Relaxed point defects in SbKC2 (P21/m)

Each is one defect in a periodic cell, named by the atoms that it adds and removes. Nearby atoms may have rearranged, and its site needn't be the most stable one. Unless it was free, the lattice is the bulk crystal's, which may come from another functional.

O in place of one C atom (C47K24OSb24), relaxed in r2SCAN:
96
Lattice="7.3372 -8.5554 0.1663 14.6744 0 0.3326 13.6057 -17.1107 19.8308" pbc="T T T"
Sb 6.479 -5.345 0.642
Sb 6.471 -1.061 0.628
Sb 13.807 -5.339 0.798
Sb 13.816 -1.068 0.813
K 10.142 -9.623 1.986
K 10.139 -5.346 1.984
K 17.467 -9.62 2.138
K 17.467 -5.342 2.142
K 7.086 -7.489 3.547
K 7.079 -3.216 3.516
K 14.408 -7.478 3.673
K 14.417 -3.195 3.702
Sb 10.765 -11.763 4.753
Sb 10.777 -7.484 4.756
Sb 18.094 -11.757 4.915
Sb 18.087 -7.488 4.909
Sb 9.167 -9.619 5.809
Sb 9.144 -5.348 5.775
Sb 16.444 -9.624 5.908
Sb 16.457 -5.345 5.913
K 12.5 -9.641 7.136
K 12.37 -13.913 7.19
K 19.769 -13.887 7.338
K 19.674 -9.621 7.375
O 17.223 -16.755 9.856
C 9.882 -11.067 9.92
C 8.671 -10.339 9.932
C 11.148 -8.944 9.939
C 11.102 -13.197 9.981
C 12.321 -12.476 10.018
C 12.324 -11.054 10.015
C 11.094 -10.337 9.955
C 8.62 -8.943 9.969
C 14.784 -16.749 10.089
C 14.766 -15.33 10.076
C 19.672 -15.329 10.136
C 13.545 -14.615 10.058
C 15.993 -14.629 10.137
C 13.543 -13.193 10.067
C 14.771 -12.482 10.121
C 14.772 -11.06 10.121
C 13.546 -10.341 10.071
C 13.545 -8.921 10.062
C 19.654 -16.75 10.151
C 17.219 -15.277 10.168
C 18.445 -14.627 10.164
C 20.891 -14.615 10.206
C 15.997 -13.196 10.171
C 18.44 -13.197 10.202
C 20.892 -13.194 10.227
C 17.218 -12.482 10.197
C 19.664 -12.482 10.215
C 17.218 -11.057 10.196
C 19.664 -11.059 10.227
C 15.994 -10.342 10.165
C 18.441 -10.342 10.214
C 15.993 -8.92 10.152
C 18.442 -8.92 10.204
C 22.105 -16.757 10.266
C 24.555 -16.76 10.335
C 22.112 -15.332 10.251
C 24.556 -15.336 10.315
C 23.335 -14.619 10.284
C 25.776 -14.618 10.334
C 23.336 -13.197 10.274
C 22.116 -12.476 10.255
C 24.556 -12.48 10.271
C 22.114 -11.055 10.267
C 20.888 -10.34 10.258
C 20.89 -8.92 10.255
C 27.005 -16.756 10.382
C 26.999 -15.332 10.363
K 15.685 -15.997 13.042
K 15.85 -11.74 13.017
K 23.25 -16.015 13.136
K 23.323 -11.748 13.098
Sb 19.044 -16.026 14.341
Sb 19.153 -20.299 14.468
Sb 26.439 -20.312 14.611
Sb 26.479 -16.034 14.611
Sb 17.472 -18.17 15.428
Sb 17.459 -13.895 15.44
Sb 24.821 -18.158 15.61
Sb 24.841 -13.891 15.601
K 21.164 -18.151 16.649
K 21.175 -22.446 16.693
K 28.5 -22.455 16.793
K 28.515 -18.188 16.835
K 18.112 -20.308 18.207
K 18.097 -16.034 18.201
K 25.446 -20.311 18.374
K 25.454 -16.032 18.381
Sb 21.772 -24.597 19.564
Sb 21.768 -20.311 19.558
Sb 29.096 -24.586 19.702
Sb 29.103 -20.317 19.716
